Relaxed structures: amorphous Ag22Ga20Se58

A learned potential made each cell by melting and quenching, and DFT then relaxed it at 0 K.

A cell of the glass, with its volume free (Ag22Ga20Se58), relaxed in r2SCAN+rVV10:
100
Lattice="13.5214 0 0 0 13.5214 0 0 0 13.5214" pbc="T T T"
Se 6.892 6.224 0.043
Ag 1.287 6.115 0.203
Ga 10.816 0.2 0.601
Se 6.144 3.06 0.551
Se 3.299 12.1 0.643
Ga 3.755 2.72 0.897
Ag 5.888 11.834 0.907
Se 10.568 11.477 1.448
Ga 12.978 11.741 1.371
Ga 8.696 5.399 1.478
Se 2.894 8.312 1.586
Se 2.848 4.741 1.669
Se 7.774 13.452 1.806
Se 7.031 9.53 1.852
Se 10.306 7.177 2.02
Se 11.03 1.843 2.397
Ga 6.325 1.663 2.526
Se 3.946 1.134 2.774
Ga 4.873 8.883 2.781
Se 13.339 1.385 2.93
Se 12.72 5.505 3.504
Se 0.085 12.591 3.5
Ag 9.067 9.343 3.596
Se 0.404 9.339 3.678
Se 8.115 4.878 3.794
Ag 7.128 11.748 3.931
Ag 3.133 3.316 4.032
Se 4.724 6.769 4.01
Se 4.721 10.859 4.224
Ag 10.554 4.427 4.371
Se 7.282 2.691 4.544
Ag 9.507 1.106 4.584
Ga 12.607 7.623 4.783
Se 9.536 11.964 4.773
Se 0.832 4.422 4.919
Ag 3.415 0.538 5.335
Ga 13.204 2.333 5.294
Ag 2.547 6.879 5.364
Se 10.398 8.242 5.612
Se 6.215 7.449 5.746
Ga 0.966 9.569 5.999
Se 5.888 0.245 6.099
Ga 5.317 9.638 6.201
Se 11.099 2.606 6.322
Se 3.944 3.953 6.487
Se 1.208 1.011 6.614
Se 12.957 11.368 6.566
Se 0.42 7.364 6.788
Ag 11.14 0.12 6.955
Ga 11.156 9.93 7.205
Se 3.073 10.073 7.215
Se 9.361 11.682 7.181
Ga 5.328 2.132 7.403
Ag 4.659 6.167 7.608
Ga 2.156 2.913 7.82
Se 9.705 5.576 7.865
Se 8.342 7.483 8.193
Se 6.518 10.208 8.215
Ag 8.752 0.671 8.497
Se 7.34 2.881 8.54
Se 3.141 8.181 8.646
Ag 6.012 12.842 8.572
Ag 0.174 12.865 8.565
Se 0.393 4.239 8.707
Se 3.644 1.45 9.065
Se 11.908 9.146 9.425
Se 6.536 6.587 9.54
Ga 5.358 8.802 9.805
Ag 12.11 2.87 10.044
Se 10.208 4.937 10.061
Se 11.465 11.564 10.201
Se 10.732 0.721 10.327
Ag 9.565 8.736 10.291
Se 1.798 11.902 10.448
Ga 4.308 2.959 10.827
Ga 1.225 5.047 10.828
Se 6.75 2.804 10.898
Se 3.642 5.233 10.851
Ag 2.112 9.221 10.899
Se 5.654 12.571 11.134
Ag 11.378 6.878 11.395
Ag 8.012 5.184 11.453
Se 7.661 9.859 11.468
Se 0.493 7.192 11.551
Ga 13.318 11.738 11.776
Ga 3.484 12.986 11.929
Se 4.508 8.811 12.081
Se 9.311 0.518 12.271
Se 2.788 1.819 12.36
Se 13.471 3.505 12.412
Ag 9.709 11.193 12.417
Ag 6.575 0.696 12.891
Se 13.139 0.123 13.256
Ga 7.768 8.432 13.337
Se 9.837 3.929 13.39
Se 11.961 5.07 13.407
Ag 4.147 6.385 13.435
Se 10.215 8.298 13.399
Se 0.125 9.936 13.423
Ga 2.656 9.958 13.434

A cell of the glass, with its volume free (Ag22Ga20Se58), relaxed in r2SCAN+rVV10:
100
Lattice="13.4857 0 0 0 13.4857 0 0 0 13.4857" pbc="T T T"
Se 3.123 8.799 0.25
Se 7.258 1.776 0.517
Ga 9.459 0.731 0.642
Ag 11.132 4.014 0.677
Se 10.062 11.706 0.717
Se 9.293 6.144 0.837
Se 10.723 8.07 0.892
Ag 6.838 4.49 0.965
Se 0.347 4.001 1.126
Ag 2.381 2.415 1.2
Se 2.095 6.837 1.189
Se 13.051 0.36 1.285
Se 6.706 9.239 1.521
Ag 2.206 11.126 1.591
Ga 9.108 9.712 1.715
Se 3.645 0.227 1.772
Se 4.213 4.288 2.013
Se 10.778 1.989 2.287
Ga 5.837 1.18 2.389
Ga 11.843 12.103 2.384
Se 13.351 10.156 2.638
Se 8.307 5.772 2.945
Se 3.235 6.247 3.143
Ag 12.208 7.8 3.05
Ag 0.617 1.585 3.237
Se 7.002 12.718 3.289
Ag 0.454 5.367 3.457
Ga 7.24 7.897 3.525
Se 4.063 10.556 3.487
Se 5.439 3.175 3.749
Se 8.999 2.517 3.911
Se 8.754 9.707 4.088
Ga 8.838 0.18 4.605
Se 10.869 12.393 4.567
Se 1.49 3.291 4.87
Ga 0.804 10.394 4.861
Se 1.239 12.782 4.918
Se 11.918 6.119 4.956
Se 2.865 9.146 4.98
Ga 5.38 11.975 4.962
Se 5.875 7.146 5.296
Ag 10.375 8.158 5.251
Se 4.321 0.588 5.73
Ag 10.548 2.874 5.895
Ag 12.423 0.473 5.953
Se 13.152 2.99 6.348
Se 1.99 6.36 6.49
Se 12.771 9.615 6.579
Ga 13.253 7.164 6.674
Se 6.031 10.535 6.731
Se 6.563 3.362 6.838
Se 8.406 0.315 6.928
Se 2.495 13.025 6.899
Ga 7.344 7.4 7.153
Se 9.116 5.684 7.298
Ag 3.495 10.43 7.29
Se 9.141 9.105 7.521
Ga 5.257 1.659 7.838
Ag 4.743 5.086 8.1
Ga 7.102 12.162 8.09
Ag 10.613 13.03 8.213
Ga 8.364 3.634 8.413
Ag 2.994 7.71 8.446
Se 10.502 2.467 8.517
Se 3.242 2.915 8.478
Se 13.178 12.912 8.537
Ag 0.411 2.342 8.673
Ag 1.502 5.249 8.77
Ga 0.046 10.522 8.783
Ga 10.085 7.303 8.859
Se 12.483 6.94 8.993
Se 5.78 7.268 9.018
Ag 11.973 4.445 9.19
Se 5.631 0.013 9.495
Se 2.272 9.968 9.483
Se 8.835 11.434 9.609
Se 7.521 3.716 10.631
Se 11.919 10.153 10.641
Ga 7.099 6.069 10.715
Ga 2.782 2.941 10.852
Ag 7.733 9.439 10.897
Ag 12.153 12.981 10.985
Ag 7.837 0.037 11.05
Se 9.121 7.326 11.063
Se 0.512 2.11 11.23
Se 2.208 5.392 11.253
Ag 2.062 8.087 11.29
Ag 10.142 3.431 11.359
Se 2.573 12.686 11.385
Se 5.422 10.306 11.541
Se 10.14 0.897 11.833
Se 11.669 5.358 11.985
Ga 0.289 4.315 12.203
Se 13.416 9.59 12.322
Se 4.415 2.449 12.458
Se 5.643 6.086 12.621
Se 0.854 11.953 12.82
Ga 4.228 0.066 12.897
Se 6.245 12.132 12.869
Ga 5.482 8.399 13.111

A cell of the glass, with its volume free (Ag22Ga20Se58), relaxed in r2SCAN+rVV10:
100
Lattice="13.4992 0 0 0 13.4992 0 0 0 13.4992" pbc="T T T"
Ga 4.54 10.205 0.092
Se 2.425 4.44 0.22
Se 3.771 12.58 0.246
Se 10.018 12.937 0.279
Se 6.269 2.454 0.446
Ga 10.41 10.435 0.396
Ag 7.604 7.607 0.897
Se 2.9 8.669 0.926
Se 9.599 4.071 1.314
Se 6.612 10.138 1.266
Ga 4.283 3.453 1.401
Se 9.985 6.463 1.428
Se 0.255 12.008 1.455
Se 13.078 3.121 1.904
Ag 12.238 0.507 1.952
Ag 0.451 9.498 2.089
Ag 8.505 12.645 2.523
Ag 7.823 1.918 2.707
Se 9.993 10.405 2.738
Ag 2.413 12.663 2.762
Se 3.11 1.747 2.876
Se 5.801 7.147 2.891
Se 0.055 7.164 3.099
Se 5.96 13.305 3.11
Ga 11.03 3.413 3.214
Se 4.608 5.004 3.292
Ga 5.865 10.872 3.433
Se 10.313 1.099 3.644
Se 1.244 3.041 3.624
Ag 2.111 5.674 3.564
Se 3.491 10.652 4.028
Se 7.782 6.71 4.216
Ga 8.851 8.902 4.294
Ag 1.898 8.401 4.63
Se 7.223 3.477 4.695
Ag 4.752 2.611 4.756
Ga 12.051 6.865 4.922
Se 0.004 13.308 4.852
Se 10.911 4.768 5.141
Se 12.471 10.988 5.25
Se 7.402 10.567 5.257
Se 5.669 0.083 5.487
Se 4.069 7.287 5.798
Se 10.647 8.566 5.881
Ga 3.729 12.151 5.896
Ag 11.313 0.849 6.023
Se 1.732 0.14 6.413
Se 0.881 4.522 6.382
Ag 5.614 9.191 6.52
Se 0.59 9.955 6.541
Ga 7.885 2.912 6.846
Se 0.262 6.75 6.883
Ag 7.609 6.941 6.88
Se 8.918 0.685 7.172
Se 3.92 2.667 7.282
Ag 11.325 4.109 8.003
Ga 2.653 4.57 8.02
Se 8.776 4.785 8.006
Se 4.292 11.227 8.014
Se 3.415 6.949 8.054
Se 12.296 1.69 8.269
Ag 1.1 11.812 8.251
Se 6.002 2.362 8.418
Ag 5.802 13.282 8.435
Se 7.641 9.063 8.708
Se 5.54 6.077 8.819
Se 12.085 6.599 8.778
Se 11.168 10.528 9.028
Ga 10.16 1.088 9.185
Ag 3.203 13.04 9.712
Se 1.223 3.871 9.863
Ag 0.134 0.259 9.974
Ga 9.565 9.077 10.134
Ga 6.334 7.916 10.326
Se 10.76 12.462 10.41
Ag 5.046 4.047 10.509
Ag 8.052 4.51 10.491
Ga 0.167 5.945 10.523
Se 1.593 7.8 10.584
Ag 12.98 9.544 10.698
Se 10.121 6.826 10.78
Se 1.332 11.512 10.885
Se 3.844 1.713 11.006
Se 9.226 2.151 11.117
Se 6.589 12.862 11.089
Ag 11.005 3.953 11.22
Se 4.65 9.438 11.218
Ga 8.734 12.31 11.846
Ga 1.99 2.875 11.983
Se 7.077 6.419 12.054
Se 8.654 9.899 12.234
Ga 3.296 7.663 12.274
Se 0.192 1.331 12.412
Ga 5.309 0.678 12.633
Se 12.774 5.207 12.601
Se 4.729 5.668 12.632
Ga 11.238 7.022 12.926
Ga 1.347 12.725 12.954
Ag 11.02 2.035 13.284
Se 12.328 9.146 13.255

A cell of the glass, with its volume free (Ag22Ga20Se58), relaxed in r2SCAN+rVV10:
100
Lattice="13.4944 0 0 0 13.4944 0 0 0 13.4944" pbc="T T T"
Se 10.082 5.317 0.121
Se 7.646 2.641 0.211
Ag 6.03 0.553 0.417
Ag 13.317 3.023 0.603
Se 8.051 9.446 0.707
Ag 7.841 6.69 0.875
Se 9.427 13.055 0.945
Se 6.175 4.358 0.996
Ga 0.259 9.533 1.216
Ga 5.714 9.765 1.342
Se 12.373 11.544 1.257
Se 2.815 6.387 1.388
Se 3.919 2.086 1.513
Se 2.337 0.217 1.689
Ga 8.837 1.617 2.021
Se 11.197 2.409 2.145
Se 12.398 7.761 2.115
Ga 8.13 11.41 2.143
Se 5.798 12.076 2.214
Se 2.217 10.04 2.449
Ga 3.186 4.309 2.508
Ag 13.119 0.349 2.554
Se 0.854 3.905 2.972
Ag 11.122 9.881 3.079
Ga 3.175 7.884 3.197
Se 5.484 8.511 3.386
Se 8.763 6.563 3.48
Ag 5.041 1.938 3.888
Ag 6.384 5.83 3.872
Se 11.189 3.933 3.982
Se 7.688 1.745 4.054
Se 9.043 10.836 4.311
Se 1.038 2.006 4.402
Se 4.286 4.633 4.589
Ag 5.082 11.03 4.646
Se 11.486 0.086 4.793
Ga 8.553 8.538 4.834
Ga 1.503 10.195 4.806
Ag 8.619 4.2 4.88
Se 2.684 12.275 4.931
Ga 12.279 2.244 5.397
Ag 1.833 5.26 5.449
Se 12.703 10.37 5.392
Se 12.876 6.084 5.497
Se 2.428 8.046 5.543
Ag 9.112 0.438 5.753
Se 6.512 8.62 6.33
Se 4.396 1.526 6.444
Ga 12.477 8.222 6.439
Se 10.053 7.751 6.609
Se 6.583 11.956 6.662
Ag 3.984 9.396 7.088
Ag 12.543 12.66 7.099
Ga 3.13 13.025 7.141
Ag 6.908 0.997 7.196
Se 8.339 3.203 7.453
Ag 11.926 5.148 7.697
Se 12.377 2.59 7.779
Se 5.388 5.369 7.847
Ga 4.071 3.341 7.962
Se 9.989 13.111 7.966
Se 1.927 4.544 8.079
Se 9.462 9.49 8.229
Se 4.804 11.615 8.211
Ga 10.147 1.983 8.482
Se 7.373 8.466 8.515
Se 13.366 8.513 8.684
Se 1.353 13.346 8.7
Ag 0.288 11.011 9.043
Ag 7.667 5.458 9.126
Ga 3.514 6.035 9.223
Se 10.333 5.942 9.585
Se 3.437 8.377 9.565
Ag 0.888 2.748 9.778
Se 4.129 2.423 10.207
Se 7.275 13.258 10.159
Ga 11.828 7.72 10.338
Se 8.211 11.07 10.295
Ag 3.424 13.266 10.303
Se 11.783 12.194 10.621
Se 6.39 2.971 10.689
Se 9.948 2.236 10.932
Ag 12.283 1.095 11.515
Ga 10.691 4.464 11.456
Ga 4.61 7.74 11.597
Se 13.079 4.302 11.676
Se 3.476 5.51 11.673
Se 6.925 6.94 11.693
Se 5.555 12.793 11.712
Ag 9.523 12.955 11.808
Se 0.006 6.763 11.972
Se 10.541 8.966 12.006
Ga 5.757 4.836 12.094
Ag 6.571 10.271 12.095
Se 1.148 1.647 12.272
Se 0.766 9.446 12.339
Ga 12.225 10.757 12.412
Se 2.129 13.069 12.934
Se 4.142 9.592 13.038
Ga 11.518 7.206 13.476

A cell of the glass, with its volume free (Ag22Ga20Se58), relaxed in r2SCAN+rVV10:
100
Lattice="13.4644 0 0 0 13.4644 0 0 0 13.4644" pbc="T T T"
Se 6.906 1.175 0.216
Se 5.379 6.086 0.207
Ag 6.406 3.747 0.282
Se 8.452 11.057 0.537
Se 1.617 8.97 0.923
Ga 0.655 11.262 0.912
Se 12.024 5.782 1.242
Ag 11.601 8.331 1.156
Se 12.769 1.287 1.314
Se 8.92 8.915 1.422
Ga 10.332 1.058 1.708
Ga 9.789 4.958 1.835
Ag 4.013 3.713 1.851
Se 4.917 11.26 1.893
Ga 6.345 6.505 2.321
Se 1.846 5.252 2.442
Se 13.291 12.779 2.66
Ag 7.208 1.912 2.837
Ag 0.682 2.978 2.801
Se 4.628 1.351 3.035
Se 9.622 2.886 3.089
Se 8.589 6.495 3.165
Se 10.333 12.599 3.186
Ag 0.125 7.197 3.256
Ag 2.74 8.517 3.268
Ag 10.33 9.757 3.414
Se 3.049 11.296 3.4
Se 6.404 10.374 3.455
Ag 2.197 0.376 3.619
Se 5.424 8.199 3.739
Se 12.908 9.675 3.733
Se 5.292 4.823 3.829
Se 8.066 12.92 3.955
Ga 2.995 5.299 4.519
Se 12.054 5.548 4.91
Se 1.092 2.066 5.241
Ga 4.875 1.988 5.326
Ag 9.111 1.441 5.553
Se 2.149 7.297 5.564
Ga 3.939 11.201 5.628
Se 9.272 9.055 5.789
Ag 7.108 7.619 5.996
Ga 13.241 10.181 6.033
Se 2.896 3.34 6.092
Se 6.965 2.841 6.217
Ga 10.871 7.248 6.15
Ag 8.661 12.083 6.304
Se 4.888 13.276 6.534
Se 1.715 11.448 6.555
Se 11.771 12.015 6.801
Se 5.258 9.7 6.928
Se 11.229 1.956 7.026
Ga 11.608 4.351 7.029
Se 5.453 5.815 7.035
Ga 3.901 7.702 7.144
Se 9.533 5.607 7.329
Se 12.447 8.459 7.652
Ag 10.149 10.341 8.047
Se 0.364 4.72 8.28
Se 1.268 0.849 8.384
Ga 6.938 1.929 8.436
Ga 3.702 0.234 8.624
Ag 8.737 7.994 8.649
Ag 3.027 10.288 8.567
Se 8.132 13.185 8.577
Ga 12.958 12.562 8.818
Ga 0.479 7.041 8.905
Ga 9.995 1.36 9.056
Se 2.748 7.708 9.287
Se 4.763 2.278 9.391
Se 6.023 5.747 9.386
Ag 9.4 5.431 9.821
Se 6.384 8.046 9.77
Se 8.482 2.905 10.014
Se 0.55 10.722 10.013
Se 4.324 11.95 10.162
Se 11.499 0.072 10.483
Se 9.929 9.697 10.549
Se 1.6 1.697 10.588
Ga 0.488 3.829 10.579
Ag 3.775 5.55 10.598
Ag 7.29 11.873 10.586
Ga 12.205 9.612 11.231
Se 13.266 7.384 11.319
Se 11.792 3.637 11.476
Ga 2.507 11.206 11.565
Ag 5.057 1.949 11.96
Ag 9.886 12.033 11.984
Se 9.264 6.55 12.082
Ag 13.37 0.637 12.311
Se 2.049 4.835 12.281
Ga 11.632 5.862 12.279
Ag 6.717 7.893 12.365
Se 3.058 9.036 12.495
Se 6.622 10.516 12.627
Se 9.197 1.001 12.982
Se 8.895 4.406 13.134
Se 2.814 2.77 13.27
Se 2.171 12.743 13.31
Se 11.986 10.638 13.412

A cell of the glass, with its volume free (Ag22Ga20Se58), relaxed in r2SCAN+rVV10:
100
Lattice="13.4416 0 0 0 13.4416 0 0 0 13.4416" pbc="T T T"
Se 1.798 9.261 0.026
Ga 2.332 11.664 0.096
Se 11.225 1.968 0.326
Ag 12.727 4.241 0.454
Ag 4.632 9.21 0.525
Se 4.703 11.801 0.559
Se 1.148 0.248 0.753
Ag 1.968 2.933 0.826
Se 3.213 5.518 0.846
Ag 7.913 6.65 1.106
Ga 5.168 4.197 1.285
Se 8.203 13.343 1.434
Se 4.488 1.875 1.462
Ga 10.629 13.346 1.474
Ag 9.669 4.317 1.718
Se 11.426 8.999 1.718
Ag 7.552 2.311 2.021
Ga 0.498 8.98 2.023
Se 7.47 9.016 2.137
Se 6.919 4.712 2.745
Se 0.182 3.243 2.828
Ga 2.935 6.25 3.056
Ag 7.285 11.48 3.122
Se 4.667 11.959 3.097
Ag 12.228 5.376 3.243
Se 4.162 8.409 3.265
Se 1.277 10.859 3.331
Ag 0.327 0.329 3.354
Se 0.738 7.067 3.429
Se 10.639 7.488 3.426
Ga 4.375 0.891 3.603
Se 11.328 13.069 3.688
Se 10.481 3.647 4.037
Se 6.425 8.158 4.09
Ag 12.243 10.71 4.302
Ga 1.582 3.261 4.788
Se 2.335 0.984 4.886
Se 3.478 4.818 4.933
Ga 2.825 9.824 4.868
Se 6.04 1.806 5.276
Se 8.888 4.764 5.339
Se 11.725 8.337 5.5
Se 8.68 11.679 5.542
Ag 6.474 10.316 5.784
Se 4.146 11.588 5.764
Ag 12.535 0.778 6.056
Ga 7.833 0.36 6.241
Se 12.643 5.471 6.433
Se 9.89 1.601 6.703
Se 0.074 3.213 6.709
Se 1.965 8.507 6.652
Ga 3.263 6.505 6.769
Se 12.701 11.661 6.849
Se 5.644 6.833 6.967
Se 10.069 8.641 7.161
Ga 10.394 11.052 7.372
Ga 4.943 1.432 7.465
Se 9.332 3.765 7.466
Ag 2.34 11.486 7.756
Se 5.273 8.975 7.916
Se 2.803 0.763 8.285
Se 6.651 13.313 8.278
Ga 0.086 6.291 8.557
Se 2.378 5.494 8.739
Se 5.555 3.479 8.777
Ag 13.326 13.067 8.792
Ag 1.395 2.993 9.04
Ag 10.77 0.929 9.161
Se 0.039 8.687 9.205
Se 7.174 9.682 9.181
Se 9.606 12.005 9.467
Se 7.877 6.195 9.741
Ga 6.824 1.718 9.891
Ag 10.346 6.684 9.911
Se 3.331 10.481 10.025
Se 12.358 4.985 10.22
Se 12.954 1.438 10.478
Ag 5.728 11.458 10.479
Se 8.968 2.514 10.555
Ga 3.365 0.709 10.681
Se 4.195 6.621 10.81
Se 11.719 8.679 10.845
Ga 4.478 4.197 10.927
Ag 1.994 8.167 10.986
Ga 7.396 8.186 11.079
Se 1.983 12.127 11.143
Ga 10.457 10.73 11.285
Se 5.622 0.397 11.547
Se 2.576 2.845 11.545
Ga 8.262 4.697 11.566
Se 0.306 5.686 12.054
Se 6.246 3.702 12.53
Ga 12.736 0.453 12.625
Se 5.716 7.36 12.598
Se 8.709 9.641 12.559
Ag 7.41 11.93 12.709
Ag 8.656 1.318 12.779
Se 9.832 5.692 13.035
Se 11.676 11.74 13.177
Ag 12.207 7.391 13.26
